Relaxed surfaces of PtAl2 (Fm-3m)

Miller indices refer to the conventional cell with roughly a = 5.9 Å. A slab's termination, or an adsorbate's site, needn't be the most stable one. Unless it was free, the lattice is the bulk crystal's, which may come from another functional.

A (531) slab (22 Al and 11 Pt atoms), relaxed in r2SCAN:
33
Lattice="7.2311 0 0 -1.2052 7.13 0 0 0 24.6989" pbc="T T F"
Pt 6.075 3.451 7.574
Al 4.777 5.543 7.863
Al 3.73 2.923 8.111
Al 1.097 2.495 8.165
Pt 2.382 5.038 8.429
Al 2.546 0.237 8.647
Pt 0.053 0.121 9.211
Al -0.02 4.978 9.15
Al 5.975 2.221 9.708
Al 3.619 6.67 10.076
Pt 3.618 1.771 10.381
Al 2.439 4.021 10.691
Al 1.202 1.425 11.136
Pt -0.005 3.718 11.356
Al 6.005 5.96 11.515
Al 4.816 3.279 12.098
Pt 3.616 5.5 12.349
Al 3.621 0.591 12.601
Al 1.226 5.04 13.184
Pt 1.21 0.153 13.342
Al 0.003 2.446 13.562
Al 4.792 6.98 14.008
Pt 4.819 2.099 14.318
Al 3.612 4.331 14.623
Al 2.461 1.649 14.991
Pt 1.152 3.75 15.488
Al 0.02 6.023 15.549
Al 5.89 3.634 16.051
Pt 4.849 5.962 16.27
Al 0.108 1.376 16.534
Al 4.706 0.948 16.588
Al 2.454 5.457 16.835
Pt 2.361 0.419 17.125

A (221) slab (22 Al and 11 Pt atoms), relaxed in r2SCAN:
33
Lattice="4.1749 0 0 0 12.5246 0 0 0 25.0443" pbc="T T F"
Al 2.087 1.232 7.354
Pt 0 12.43 7.66
Al 2.087 11.112 8.144
Al 0 4.75 8.412
Pt 2.087 3.398 8.611
Al 0 2.008 9.041
Al 2.087 8.263 9.307
Pt 0 6.931 9.623
Al 2.087 5.55 10.05
Al 0 11.817 10.081
Pt 2.087 10.433 10.548
Al 2.087 2.772 11.04
Al 0 9.047 11.086
Pt 0 1.406 11.509
Al 0 6.265 12.04
Al 2.087 12.513 12.022
Pt 2.087 4.871 12.522
Al 0 3.477 13.004
Al 2.087 9.753 13.022
Pt 0 8.336 13.535
Al 0 0.694 13.959
Al 2.087 6.97 14.005
Pt 2.087 11.833 14.496
Al 2.087 4.191 14.994
Al 0 10.449 14.964
Pt 0 2.81 15.422
Al 2.087 1.478 15.737
Al 0 7.733 16.004
Pt 2.087 6.344 16.433
Al 0 4.991 16.633
Al 2.087 11.154 16.901
Pt 0 9.836 17.384
Al 2.087 8.51 17.691

A (311) slab (36 Al and 18 Pt atoms), relaxed in r2SCAN with the first 26 atoms held:
54
Lattice="7.2311 0 0 2.4104 7.9943 0 0 0 30.2416" pbc="T T F"
Al 4.821 0.727 11.56
Al 6.026 4.724 11.56
Al 7.231 2.18 12.451
Al 8.436 6.177 12.451
Pt 4.821 2.907 12.896
Pt 6.026 6.904 12.896
Al 2.41 3.634 13.341
Al 3.616 7.631 13.341
Al 3.616 1.09 14.231
Al 4.821 5.087 14.231
Pt 1.205 1.817 14.676
Pt 2.41 5.814 14.676
Al 6.026 2.544 15.121
Al 7.231 6.541 15.121
Al 0 0 16.011
Al 1.205 3.997 16.011
Pt 4.821 0.727 16.456
Pt 6.026 4.724 16.456
Al 2.41 1.454 16.901
Al 3.616 5.451 16.901
Al 4.821 2.907 17.791
Al 6.026 6.904 17.791
Pt 2.41 3.634 18.236
Pt 3.616 7.631 18.236
Al 6.026 0.363 18.681
Al 7.231 4.361 18.681
Pt 7.552 2.246 7.8
Pt 8.575 5.986 7.803
Al 2.573 3.611 8.135
Al 5.178 2.776 8.166
Al 6.28 6.844 8.274
Al 6.183 0.322 8.815
Al 7.221 4.354 8.981
Pt 3.668 1.127 9.246
Pt 4.811 5.028 9.233
Al 1.307 1.743 9.944
Al 2.499 5.834 9.923
Al 3.653 3.262 10.742
Al 4.847 7.249 10.65
Pt 0.006 0.001 11.149
Pt 1.226 3.989 11.134
Al 2.438 5.797 19.447
Al 1.115 1.851 19.465
Pt 5.903 2.569 19.968
Pt 7.38 6.53 20.251
Al 4.894 7.254 20.429
Al 3.469 3.239 20.556
Al 5.847 4.743 21.206
Al 4.653 0.826 21.278
Pt 2.141 1.37 21.648
Pt 3.515 5.533 21.661
Al 9.558 7.723 21.866
Al 8.42 4.857 22.019
Al 7.163 2.431 22.112

A (210) slab (40 Al and 20 Pt atoms), relaxed in r2SCAN:
60
Lattice="5.9042 0 0 0 13.2021 0 0 0 27.4221" pbc="T T F"
Pt 0.135 0.12 7.976
Al 5.537 2.54 7.973
Pt 2.817 6.721 7.976
Al 3.319 9.141 7.973
Al 1.463 4.61 8.463
Al 4.264 4.811 8.507
Al 1.489 11.211 8.463
Al 4.592 11.412 8.507
Pt 3.055 2.688 9.07
Pt 5.801 9.289 9.07
Al 1.577 0.74 9.839
Al 4.443 0.678 9.811
Al 1.375 7.341 9.839
Al 4.413 7.279 9.811
Pt 5.873 5.293 10.377
Pt 2.983 11.894 10.377
Al 1.506 3.335 11.053
Al 4.424 3.314 11.089
Al 1.446 9.936 11.053
Al 4.432 9.915 11.089
Pt 0.021 1.357 11.751
Pt 2.931 7.958 11.751
Al 1.465 5.944 12.374
Al 4.412 5.961 12.392
Al 1.487 12.545 12.374
Al 4.444 12.562 12.392
Pt 2.953 3.981 13.047
Pt -0.001 10.582 13.047
Al 1.505 1.984 13.715
Al 4.399 1.977 13.707
Al 1.447 8.585 13.715
Al 4.458 8.578 13.707
Pt 0.001 6.581 14.375
Pt 2.952 13.182 14.375
Al 1.46 4.601 15.03
Al 4.417 4.618 15.048
Al 1.492 11.202 15.03
Al 4.439 11.219 15.048
Pt 5.883 2.603 15.671
Pt 2.973 9.204 15.671
Al 1.48 0.646 16.333
Al 1.472 7.247 16.333
Al 4.399 0.626 16.369
Al 4.458 7.227 16.369
Pt 2.921 5.269 17.046
Pt 0.031 11.87 17.046
Al 4.327 3.22 17.583
Al 1.461 3.283 17.611
Al 4.529 9.821 17.583
Al 1.491 9.884 17.611
Pt 2.849 1.273 18.352
Pt 0.103 7.874 18.352
Al 1.312 5.751 18.915
Al 1.64 12.352 18.915
Al 4.416 5.951 18.959
Al 4.441 12.552 18.959
Al 0.367 1.421 19.449
Pt 5.769 3.841 19.446
Al 2.585 8.022 19.449
Pt 3.087 10.442 19.446

A (211) slab (40 Al and 20 Pt atoms), relaxed in r2SCAN:
60
Lattice="8.3497 0 0 0 10.2263 0 0 0 25.0666" pbc="T T F"
Pt 4.187 0.086 7.193
Pt 8.337 0.084 7.193
Al 4.861 2.428 7.282
Al 7.625 2.415 7.296
Al 0.009 7.818 7.415
Al 4.165 7.819 7.418
Al 2.088 9.498 8.234
Pt 6.264 6.952 8.342
Al 6.262 9.518 8.257
Al 6.261 4.474 8.396
Pt 2.087 6.902 8.353
Al 2.082 4.433 8.55
Pt 0.001 3.439 9.441
Pt 4.165 3.439 9.43
Al 4.192 6.002 9.529
Al 8.332 6.004 9.536
Al 0.023 0.861 9.556
Al 4.152 0.859 9.559
Al 2.088 2.553 10.69
Al 6.256 2.561 10.666
Al 2.089 7.685 10.743
Al 6.26 7.688 10.746
Pt 2.086 10.214 10.677
Pt 6.263 10.222 10.689
Al 0.005 4.265 11.881
Al 4.169 4.261 11.875
Pt 4.175 6.817 11.932
Al 0.003 9.383 11.92
Al 4.172 9.386 11.925
Pt 0 6.821 11.95
Al 2.09 0.845 13.092
Al 6.259 0.848 13.097
Pt 2.087 3.414 13.086
Pt 6.262 3.41 13.067
Al 2.093 5.969 13.142
Al 6.257 5.966 13.136
Pt 4.176 0.017 14.34
Pt 8.348 0.009 14.328
Al 0.002 2.542 14.272
Al 4.173 2.546 14.274
Al 4.174 7.678 14.327
Al 0.006 7.67 14.351
Al 2.07 4.228 15.489
Al 6.28 4.226 15.482
Al 2.11 9.371 15.459
Al 6.239 9.37 15.461
Pt 2.097 6.792 15.587
Pt 6.26 6.792 15.577
Al 4.18 5.798 16.467
Al 0.001 5.757 16.621
Pt 4.175 3.329 16.664
Pt 8.348 3.279 16.675
Al 0 0.712 16.76
Al 4.174 0.733 16.783
Al 2.097 2.411 17.599
Al 6.253 2.413 17.602
Al 1.401 7.802 17.735
Al 6.987 7.815 17.721
Pt 2.075 10.145 17.824
Pt 6.275 10.147 17.824

A (100) slab (20 Al and 10 Pt atoms), relaxed in r2SCAN with the first 12 atoms held:
30
Lattice="5.9042 0 0 0 5.9042 0 0 0 27.5044" pbc="T T F"
Pt 2.952 0 11.538
Pt 0 2.952 11.538
Al 1.476 1.476 13.014
Al 4.428 1.476 13.014
Al 1.476 4.428 13.014
Al 4.428 4.428 13.014
Pt 0 0 14.49
Pt 2.952 2.952 14.49
Al 1.476 1.476 15.966
Al 4.428 1.476 15.966
Al 1.476 4.428 15.966
Al 4.428 4.428 15.966
Al 3.946 0.994 7.314
Al 0.994 1.958 7.314
Al 4.91 3.946 7.314
Al 1.958 4.91 7.314
Pt 0 0 8.464
Pt 2.952 2.952 8.464
Al 1.484 1.468 10.072
Al 4.437 1.484 10.072
Al 1.468 4.42 10.072
Al 4.42 4.437 10.072
Pt 2.952 0 17.454
Pt 0 2.952 17.454
Al 1.476 1.476 18.893
Al 4.428 1.476 18.893
Al 1.476 4.428 18.893
Al 4.428 4.428 18.893
Pt 0 0 20.211
Pt 2.952 2.952 20.211

A (311) slab (36 Al and 18 Pt atoms), relaxed in r2SCAN:
54
Lattice="7.2311 0 0 2.4104 7.9943 0 0 0 30.2416" pbc="T T F"
Pt 7.179 0.018 7.266
Al 4.899 0.704 7.775
Al 6.287 4.635 7.939
Al 7.247 2.132 8.499
Al 8.481 6.203 8.489
Pt 4.86 2.901 8.915
Pt 6.076 6.872 8.901
Al 2.454 3.608 9.35
Al 3.689 7.613 9.311
Al 3.596 1.087 10.237
Al 4.804 5.091 10.266
Pt 2.406 5.802 10.642
Pt 1.2 1.82 10.653
Al 6.016 2.555 11.137
Al 7.219 6.529 11.128
Al 8.429 3.996 12.016
Al 2.412 7.989 11.985
Pt 4.819 0.722 12.441
Pt 6.011 4.728 12.487
Al 2.406 1.452 12.885
Al 3.601 5.454 12.888
Al 4.819 2.891 13.788
Al 6.022 6.919 13.781
Pt 2.414 3.627 14.238
Pt 3.609 7.635 14.229
Al 6.022 0.366 14.666
Al 7.24 4.357 14.684
Al 1.209 1.815 15.576
Al 2.402 5.818 15.558
Pt 6.032 2.539 16.013
Pt 7.227 6.547 16.004
Al 3.62 3.256 16.46
Al 4.823 7.284 16.453
Al 4.825 0.728 17.357
Al 6.04 4.721 17.353
Pt 2.412 1.458 17.801
Pt 3.63 5.446 17.754
Al 8.444 6.178 18.226
Al 7.23 2.186 18.257
Al 2.422 3.646 19.113
Al 3.626 7.619 19.105
Pt 6.031 0.36 19.589
Pt 7.235 4.372 19.6
Al 3.635 1.093 20.005
Al 4.837 5.084 19.976
Al 5.953 2.562 20.931
Al 7.187 6.567 20.892
Pt 3.565 3.302 21.34
Pt 4.781 7.274 21.327
Al 7.215 0.048 21.743
Al 8.392 3.972 21.752
Al 3.355 5.539 22.303
Al 2.332 1.476 22.467
Pt 7.284 2.163 22.975

A (211) slab (20 Al and 10 Pt atoms), relaxed in r2SCAN with the first 9 atoms held:
30
Lattice="4.1749 0 0 0 10.2263 0 0 0 26.2718" pbc="T T F"
Pt 2.087 0 11.931
Al 2.087 2.557 11.931
Al 2.087 7.67 11.931
Al 0 4.261 13.136
Pt 0 6.818 13.136
Al 0 9.374 13.136
Al 2.087 0.852 14.341
Pt 2.087 3.409 14.341
Al 2.087 5.965 14.341
Pt 2.087 3.437 7.265
Al 2.087 1.018 7.377
Pt 0 0.088 8.325
Al 0 2.656 8.321
Al 0 7.806 8.602
Al 2.087 9.41 9.525
Al 2.087 4.306 9.561
Pt 2.087 6.846 9.56
Al 0 0.852 10.724
Pt 0 3.398 10.721
Al 0 5.94 10.734
Al 0 2.565 15.517
Al 0 7.693 15.541
Pt 0 0.002 15.563
Pt 2.087 6.8 16.721
Al 2.087 4.227 16.758
Al 2.087 9.342 16.751
Al 0 5.805 17.643
Al 0 0.767 17.886
Pt 0 3.288 17.937
Al 2.087 2.243 18.746

A (100) slab (20 Al and 10 Pt atoms), relaxed in r2SCAN:
30
Lattice="5.9042 0 0 0 5.9042 0 0 0 28.9804" pbc="T T F"
Pt 0 0 7.304
Al 1.468 1.464 8.644
Al 4.436 1.464 8.644
Al 1.468 4.44 8.644
Al 4.436 4.44 8.644
Pt 2.952 0 10.008
Pt 0 2.952 9.996
Al 1.479 1.483 11.54
Al 4.425 1.483 11.54
Al 1.479 4.421 11.54
Al 4.425 4.421 11.54
Pt 0 0 12.996
Pt 2.952 2.952 13.018
Al 1.472 1.476 14.49
Al 4.432 1.476 14.49
Al 1.472 4.428 14.49
Al 4.432 4.428 14.49
Pt 2.952 0 15.962
Pt 0 2.952 15.984
Al 1.479 1.469 17.44
Al 4.425 1.469 17.44
Al 1.479 4.435 17.44
Al 4.425 4.435 17.44
Pt 0 0 18.985
Pt 2.952 2.952 18.972
Al 1.468 1.488 20.336
Al 4.436 1.488 20.336
Al 1.468 4.416 20.336
Al 4.436 4.416 20.336
Pt 0 2.952 21.676

A (511) slab (20 Al and 10 Pt atoms), relaxed in r2SCAN:
30
Lattice="4.1749 0 0 -2.0874 10.8466 0 0 0 25.0144" pbc="T T F"
Al 2.09 0.63 7.376
Pt 2.084 6.789 7.547
Al 0.004 2.413 7.756
Al 2.086 4.46 8.299
Pt 0.002 0.043 8.513
Al -0.003 6.455 8.83
Al 2.087 8.49 9.353
Pt -0.001 4.014 9.606
Al 0.002 10.446 9.991
Al 0.002 1.582 10.54
Pt -0.001 8.046 10.787
Al 2.087 3.599 11.083
Al -0.003 5.616 11.63
Pt 2.091 1.205 11.973
Al 2.086 7.633 12.205
Al 0.002 9.642 12.81
Pt 2.083 5.223 13.041
Al 0.003 0.812 13.384
Al 2.088 2.828 13.932
Pt 2.088 9.229 14.228
Al -0.002 4.846 14.475
Al 2.086 6.828 15.023
Pt 0.001 2.413 15.409
Al 0 8.785 15.661
Al 2.09 10.819 16.185
Pt -0.002 6.385 16.501
Al 2.089 1.967 16.715
Al -0.004 4.014 17.258
Pt 0.003 10.485 17.467
Al 2.084 5.797 17.639
